Relaxed surfaces of Ca3CeNaV3O13 (P-1)

Miller indices refer to the conventional cell with roughly a = 9.7 Å, b = 7.0 Å, c = 9.7 Å, alpha = 89.0°, beta = 120.5°, gamma = 92.5°. A slab's termination, or an adsorbate's site, needn't be the most stable one. Unless it was free, the lattice is the bulk crystal's, which may come from another functional.

A (010) slab with H added as an adsorbate (12 Ca, 4 Ce, 1 H, 4 Na, 52 O and 12 V atoms, net moment 0.6 μB), relaxed in r2SCAN+U with the first 25 atoms held:
85
Lattice="9.6118 0 0 4.6867 8.4494 0 0 0 29.6423" pbc="T T F"
Ca 4.484 2.84 6.849
O 2.779 1.096 6.888
O 4.062 5.117 6.965
O 8.309 1.583 7.561
O 6.391 3.734 7.686
O 8.284 6.903 7.911
V 3.674 0.141 8.033
O 5.208 0.912 8.045
O 11.234 5.827 8.167
Ca 6.028 6.043 8.224
V 3.073 5.036 8.35
O 5.272 8.21 8.347
Ce 0.956 1.637 8.402
V 7.668 2.867 8.474
Na 12.015 8.152 8.508
O 2.985 3.303 8.618
O 9.137 3.706 8.738
O 2.99 0.608 9.527
O 4.009 5.795 9.589
Ca 9.458 5.756 9.718
O 7.1 2.204 9.941
Ca 4.738 2.167 10.201
O 7.08 5.553 10.176
O 11.2 7.389 10.548
O 10.159 1.999 10.667
O 11.03 4.658 11.387
O 5.179 3.981 11.54
V 11.074 2.975 11.742
V 6.603 4.916 11.693
Na 6.77 8.193 11.708
O 3.021 2.364 11.785
Ce 3.567 6.206 11.845
O 8.914 6.968 11.905
O 13.73 8.046 11.919
Ca 8.097 1.711 12.02
V 10.39 7.79 11.982
O 5.639 1.066 12.137
O 7.898 4.033 12.37
O 6.018 6.168 12.72
O 11.312 6.994 13.191
O 10.322 2.796 13.277
Ca 9.539 5.158 13.532
Ca 4.437 2.474 13.6
O 3.618 4.835 13.841
O 2.586 0.577 13.98
O 7.933 1.478 14.414
O 6.043 3.62 14.802
O 8.331 6.553 15.024
Ca 5.857 5.956 15.139
O 5.043 0.669 15.204
V 8.258 8.279 15.172
Ce 10.387 1.457 15.284
V 7.352 2.727 15.441
V 2.89 4.623 15.377
O 10.939 5.225 15.383
Na 11.855 7.9 15.395
O 4.862 8.063 15.529
O 8.771 3.663 15.599
O 2.94 2.937 15.721
O 3.818 5.562 16.472
O 2.821 0.223 16.634
O 6.9 2.068 16.956
Ca 9.224 5.458 16.954
O 6.872 5.467 17.254
Ca 4.528 1.856 17.406
H 13.88 8.108 17.497
O 9.965 1.936 17.552
O 10.996 7.002 17.633
O 4.874 3.884 18.424
O 13.603 7.98 18.426
O 11.014 4.329 18.61
V 6.318 4.764 18.709
Ce 3.379 5.821 18.733
Na 6.717 7.872 18.68
V 10.909 2.583 18.829
Ca 7.949 1.621 18.906
O 2.745 1.781 18.987
V 10.334 7.486 19.128
O 5.727 0.727 19.225
O 8.803 6.701 19.166
O 7.614 3.905 19.484
O 5.65 6.012 19.642
O 9.909 2.483 20.207
Ca 9.504 4.783 20.337
O 11.283 6.589 20.272

A (010) slab with H added as an adsorbate (12 Ca, 4 Ce, 1 H, 4 Na, 52 O and 12 V atoms, net moment 1 μB), relaxed in r2SCAN+U with the first 25 atoms held:
85
Lattice="9.6118 0 0 4.6867 8.4494 0 0 0 29.6423" pbc="T T F"
Ca 4.484 2.84 6.849
O 2.779 1.096 6.888
O 4.062 5.117 6.965
O 8.309 1.583 7.561
O 6.391 3.734 7.686
O 8.284 6.903 7.911
V 3.674 0.141 8.033
O 5.208 0.912 8.045
O 11.234 5.827 8.167
Ca 6.028 6.043 8.224
V 3.073 5.036 8.35
O 5.272 8.21 8.347
Ce 0.956 1.637 8.402
V 7.668 2.867 8.474
Na 12.015 8.152 8.508
O 2.985 3.303 8.618
O 9.137 3.706 8.738
O 2.99 0.608 9.527
O 4.009 5.795 9.589
Ca 9.458 5.756 9.718
O 7.1 2.204 9.941
Ca 4.738 2.167 10.201
O 7.08 5.553 10.176
O 11.2 7.389 10.548
O 10.159 1.999 10.667
O 11.012 4.663 11.392
O 5.183 3.974 11.55
V 11.065 2.981 11.742
V 6.605 4.91 11.688
Na 6.767 8.197 11.704
O 3.018 2.385 11.786
Ce 3.566 6.211 11.843
O 8.912 6.974 11.903
O 13.728 8.058 11.937
Ca 8.094 1.708 12.025
V 10.39 7.792 11.982
O 5.642 1.069 12.14
O 7.895 4.035 12.386
O 6.023 6.171 12.703
O 11.301 6.989 13.195
O 10.314 2.808 13.282
Ca 9.544 5.177 13.521
Ca 4.428 2.46 13.608
O 3.654 4.861 13.895
O 2.631 0.602 13.979
O 7.964 1.429 14.452
O 6.053 3.557 14.844
Ca 5.824 5.895 15.041
O 8.3 6.531 15.029
O 5.076 0.62 15.178
V 8.276 8.267 15.17
Ce 10.395 1.447 15.27
V 2.879 4.628 15.41
O 10.92 5.224 15.399
Na 11.863 7.86 15.42
V 7.344 2.648 15.493
O 5.006 8.001 15.513
O 2.942 2.942 15.744
O 8.748 3.588 15.717
O 3.786 5.551 16.531
O 2.89 0.251 16.65
O 6.855 1.971 16.994
Ca 9.186 5.445 16.968
O 6.773 5.519 17.271
Ca 4.5 1.848 17.455
O 9.995 1.708 17.627
O 10.823 7.002 17.727
Na 5.851 7.881 17.859
O 10.822 4.314 18.545
O 4.923 3.939 18.56
V 6.373 4.753 18.715
V 10.862 2.571 18.845
Ce 12.803 5.88 18.777
O 13.379 7.752 18.835
Ca 7.937 1.429 18.918
O 2.785 1.993 19.026
V 10.141 7.461 19.231
O 5.604 0.694 19.337
O 7.662 3.815 19.306
O 8.615 6.661 19.286
O 5.848 6.028 19.913
H 6.559 6.666 20.082
O 9.905 2.463 20.254
Ca 9.467 4.73 20.369
O 11.065 6.509 20.356

A (010) slab with H added as an adsorbate (12 Ca, 4 Ce, 1 H, 4 Na, 52 O and 12 V atoms, net moment 1 μB), relaxed in r2SCAN+U with the first 25 atoms held:
85
Lattice="9.6118 0 0 4.6867 8.4494 0 0 0 29.6423" pbc="T T F"
Ca 4.484 2.84 6.849
O 2.779 1.096 6.888
O 4.062 5.117 6.965
O 8.309 1.583 7.561
O 6.391 3.734 7.686
O 8.284 6.903 7.911
V 3.674 0.141 8.033
O 5.208 0.912 8.045
O 11.234 5.827 8.167
Ca 6.028 6.043 8.224
V 3.073 5.036 8.35
O 5.272 8.21 8.347
Ce 0.956 1.637 8.402
V 7.668 2.867 8.474
Na 12.015 8.152 8.508
O 2.985 3.303 8.618
O 9.137 3.706 8.738
O 2.99 0.608 9.527
O 4.009 5.795 9.589
Ca 9.458 5.756 9.718
O 7.1 2.204 9.941
Ca 4.738 2.167 10.201
O 7.08 5.553 10.176
O 11.2 7.389 10.548
O 10.159 1.999 10.667
O 11.012 4.664 11.391
O 5.185 3.974 11.551
V 11.066 2.981 11.742
V 6.606 4.911 11.689
Na 6.767 8.199 11.699
O 3.019 2.386 11.785
Ce 3.568 6.212 11.843
O 8.912 6.974 11.904
O 13.726 8.058 11.931
Ca 8.095 1.71 12.026
V 10.391 7.792 11.982
O 5.642 1.07 12.14
O 7.898 4.037 12.387
O 6.025 6.172 12.705
O 11.302 6.991 13.195
O 10.318 2.809 13.282
Ca 9.549 5.176 13.522
Ca 4.434 2.466 13.606
O 3.654 4.86 13.892
O 2.64 0.604 13.966
O 7.957 1.442 14.45
O 6.053 3.571 14.847
Ca 5.828 5.906 15.049
O 8.308 6.537 15.028
O 5.079 0.627 15.182
V 8.28 8.273 15.161
Ce 10.396 1.445 15.268
V 2.886 4.629 15.409
O 10.929 5.232 15.4
Na 11.872 7.86 15.412
V 7.347 2.663 15.493
O 4.992 8.007 15.49
O 2.945 2.943 15.744
O 8.753 3.604 15.712
O 3.799 5.552 16.525
O 2.875 0.26 16.631
O 6.86 1.991 16.996
Ca 9.2 5.455 16.967
O 6.784 5.523 17.285
Ca 4.506 1.853 17.445
O 9.989 1.732 17.622
O 10.838 7.018 17.724
Na 5.914 7.918 17.924
O 10.851 4.326 18.547
O 4.937 3.936 18.561
V 6.38 4.76 18.728
V 10.87 2.581 18.839
Ce 12.83 5.907 18.766
O 13.401 7.781 18.829
Ca 7.943 1.447 18.915
O 2.78 1.965 19.011
V 10.156 7.476 19.228
O 5.613 0.71 19.332
O 7.668 3.831 19.332
O 8.632 6.675 19.281
O 5.82 6.034 19.914
H 6.512 6.673 20.144
O 9.917 2.477 20.25
Ca 9.492 4.744 20.365
O 11.084 6.527 20.352

A (010) slab with H added as an adsorbate (12 Ca, 4 Ce, 1 H, 4 Na, 52 O and 12 V atoms, net moment 0.1 μB), relaxed in r2SCAN+U with the first 25 atoms held:
85
Lattice="9.6118 0 0 4.6867 8.4494 0 0 0 29.6423" pbc="T T F"
Ca 4.484 2.84 6.849
O 2.779 1.096 6.888
O 4.062 5.117 6.965
O 8.309 1.583 7.561
O 6.391 3.734 7.686
O 8.284 6.903 7.911
V 3.674 0.141 8.033
O 5.208 0.912 8.045
O 11.234 5.827 8.167
Ca 6.028 6.043 8.224
V 3.073 5.036 8.35
O 5.272 8.21 8.347
Ce 0.956 1.637 8.402
V 7.668 2.867 8.474
Na 12.015 8.152 8.508
O 2.985 3.303 8.618
O 9.137 3.706 8.738
O 2.99 0.608 9.527
O 4.009 5.795 9.589
Ca 9.458 5.756 9.718
O 7.1 2.204 9.941
Ca 4.738 2.167 10.201
O 7.08 5.553 10.176
O 11.2 7.389 10.548
O 10.159 1.999 10.667
O 11.002 4.659 11.406
O 5.178 3.973 11.557
V 11.064 2.973 11.749
V 6.604 4.908 11.692
Na 6.75 8.182 11.685
O 3.019 2.382 11.785
Ce 3.572 6.211 11.845
O 8.917 6.973 11.904
O 13.742 8.053 11.91
Ca 8.103 1.702 12.012
V 10.394 7.796 11.981
O 5.642 1.072 12.131
O 7.886 4.027 12.399
O 6.026 6.158 12.718
O 11.309 6.997 13.194
O 10.318 2.794 13.287
Ca 9.564 5.176 13.481
Ca 4.431 2.466 13.587
O 2.606 0.56 13.948
O 3.654 4.868 13.91
O 7.947 1.423 14.406
O 6.02 3.502 14.936
O 8.304 6.493 14.998
O 5.051 0.602 15.133
Ca 5.822 5.872 15.097
V 8.259 8.227 15.124
Ce 0.788 1.403 15.292
V 2.862 4.632 15.412
O 10.896 5.21 15.385
Na 11.911 7.86 15.426
V 7.351 2.587 15.506
O 4.951 7.984 15.477
O 2.933 2.933 15.719
O 8.767 3.494 15.789
O 3.742 5.569 16.536
O 2.869 0.217 16.605
Ca 9.161 5.413 16.937
O 6.895 1.799 16.966
Ca 4.513 1.897 17.206
O 6.824 5.47 17.235
O 10.116 1.7 17.686
O 10.814 7.044 17.727
Na 6.081 7.842 18.2
O 4.911 3.824 18.382
O 10.948 4.272 18.593
V 6.308 4.731 18.69
Ce 3.352 5.902 18.826
Ca 8.045 1.541 18.896
V 11.002 2.54 18.895
O 13.291 7.838 18.88
O 2.922 1.884 19.08
O 8.676 6.592 19.199
V 10.139 7.395 19.216
O 5.426 0.776 19.42
O 7.614 3.82 19.419
O 5.634 5.96 19.644
H 4.602 1.216 19.719
O 10.003 2.438 20.275
Ca 9.449 4.656 20.361
O 11.029 6.494 20.358

A (010) slab with H added as an adsorbate (12 Ca, 4 Ce, 1 H, 4 Na, 52 O and 12 V atoms, net moment 1 μB), relaxed in r2SCAN+U with the first 25 atoms held:
85
Lattice="9.6118 0 0 4.6867 8.4494 0 0 0 29.6423" pbc="T T F"
Ca 4.484 2.84 6.849
O 2.779 1.096 6.888
O 4.062 5.117 6.965
O 8.309 1.583 7.561
O 6.391 3.734 7.686
O 8.284 6.903 7.911
V 3.674 0.141 8.033
O 5.208 0.912 8.045
O 11.234 5.827 8.167
Ca 6.028 6.043 8.224
V 3.073 5.036 8.35
O 5.272 8.21 8.347
Ce 0.956 1.637 8.402
V 7.668 2.867 8.474
Na 12.015 8.152 8.508
O 2.985 3.303 8.618
O 9.137 3.706 8.738
O 2.99 0.608 9.527
O 4.009 5.795 9.589
Ca 9.458 5.756 9.718
O 7.1 2.204 9.941
Ca 4.738 2.167 10.201
O 7.08 5.553 10.176
O 11.2 7.389 10.548
O 10.159 1.999 10.667
O 11.006 4.662 11.402
O 5.188 3.971 11.56
V 11.067 2.977 11.744
V 6.61 4.911 11.694
Na 6.752 8.186 11.682
O 3.022 2.389 11.777
Ce 3.574 6.211 11.849
O 8.915 6.971 11.905
O 13.737 8.055 11.905
Ca 8.099 1.704 12.007
V 10.392 7.792 11.981
O 5.639 1.069 12.137
O 7.901 4.033 12.388
O 6.029 6.163 12.718
O 11.308 6.996 13.195
O 10.33 2.795 13.287
Ca 9.565 5.168 13.507
Ca 4.438 2.485 13.583
O 2.624 0.597 13.941
O 3.649 4.855 13.906
O 7.939 1.463 14.405
O 6.04 3.558 14.873
O 8.297 6.533 15.006
Ca 5.82 5.909 15.107
V 8.25 8.264 15.135
O 5.048 0.629 15.177
Ce 10.394 1.424 15.274
V 2.883 4.64 15.426
O 10.925 5.234 15.399
Na 11.906 7.874 15.397
O 4.915 8.018 15.389
V 7.368 2.668 15.473
O 8.795 3.577 15.71
O 2.943 2.949 15.768
O 3.788 5.584 16.53
O 2.818 0.249 16.599
Ca 9.172 5.48 16.925
O 6.914 1.93 16.959
O 6.811 5.401 17.247
Ca 4.575 1.862 17.252
O 10.015 1.818 17.736
O 10.936 7.049 17.662
O 4.846 3.803 18.47
Na 6.47 7.797 18.465
O 10.916 4.279 18.602
V 6.281 4.693 18.712
Ce 3.39 6.032 18.802
V 10.878 2.601 18.928
O 13.44 7.928 18.92
Ca 7.863 1.523 18.952
O 2.854 1.715 19.086
O 8.689 6.701 19.099
V 10.212 7.493 19.136
O 5.56 0.744 19.288
O 7.593 3.828 19.474
O 5.67 5.956 19.663
H 3.512 1.786 19.789
O 9.958 2.541 20.319
Ca 9.394 4.845 20.336
O 11.072 6.553 20.313

A (010) slab (12 Ca, 4 Ce, 4 Na, 52 O and 12 V atoms), relaxed in r2SCAN+U with the first 25 atoms held:
84
Lattice="9.6118 0 0 4.6867 8.4494 0 0 0 29.6423" pbc="T T F"
Ca 4.484 2.84 6.849
O 2.779 1.096 6.888
O 4.062 5.117 6.965
O 8.309 1.583 7.561
O 6.391 3.734 7.686
O 8.284 6.903 7.911
V 3.674 0.141 8.033
O 5.208 0.912 8.045
O 11.234 5.827 8.167
Ca 6.028 6.043 8.224
V 3.073 5.036 8.35
O 5.272 8.21 8.347
Ce 0.956 1.637 8.402
V 7.668 2.867 8.474
Na 12.015 8.152 8.508
O 2.985 3.303 8.618
O 9.137 3.706 8.738
O 2.99 0.608 9.527
O 4.009 5.795 9.589
Ca 9.458 5.756 9.718
O 7.1 2.204 9.941
Ca 4.738 2.167 10.201
O 7.08 5.553 10.176
O 11.2 7.389 10.548
O 10.159 1.999 10.667
O 11.02 4.659 11.401
O 5.172 3.984 11.527
V 11.072 2.974 11.746
V 6.601 4.906 11.686
Na 6.78 8.18 11.717
O 3.022 2.377 11.776
Ce 3.574 6.198 11.853
O 8.919 6.961 11.908
O 13.73 8.032 11.869
Ca 8.099 1.702 12.03
V 10.394 7.788 11.983
O 5.637 1.064 12.142
O 7.898 4.024 12.361
O 6.012 6.162 12.705
O 11.329 6.998 13.186
O 10.327 2.777 13.282
Ca 9.537 5.15 13.526
Ca 4.417 2.464 13.615
O 3.629 4.838 13.857
O 2.631 0.616 13.952
O 7.947 1.45 14.433
O 6.06 3.589 14.772
O 8.316 6.547 15
Ca 5.86 5.91 15.11
O 5.039 0.645 15.236
V 8.249 8.274 15.156
Ce 10.384 1.415 15.284
O 4.915 8.029 15.263
V 7.355 2.707 15.449
V 2.884 4.64 15.392
O 10.931 5.234 15.365
Na 11.868 7.875 15.422
O 8.779 3.634 15.613
O 2.94 2.954 15.734
O 3.798 5.613 16.472
O 2.751 0.228 16.587
Ca 9.215 5.449 16.942
O 6.877 2.061 16.958
O 6.852 5.427 17.211
Ca 4.501 1.859 17.417
O 9.952 1.827 17.546
O 10.968 7.004 17.614
O 4.821 3.908 18.404
O 10.982 4.311 18.532
Na 6.635 7.9 18.634
V 6.29 4.745 18.673
Ce 3.391 5.971 18.74
V 10.89 2.575 18.792
O 13.388 7.845 18.778
Ca 7.935 1.564 18.906
O 2.727 1.781 18.971
O 8.751 6.7 19.101
V 10.285 7.473 19.107
O 5.678 0.711 19.223
O 7.574 3.874 19.446
O 5.654 6.018 19.602
O 9.898 2.491 20.174
Ca 9.477 4.771 20.292
O 11.185 6.524 20.252
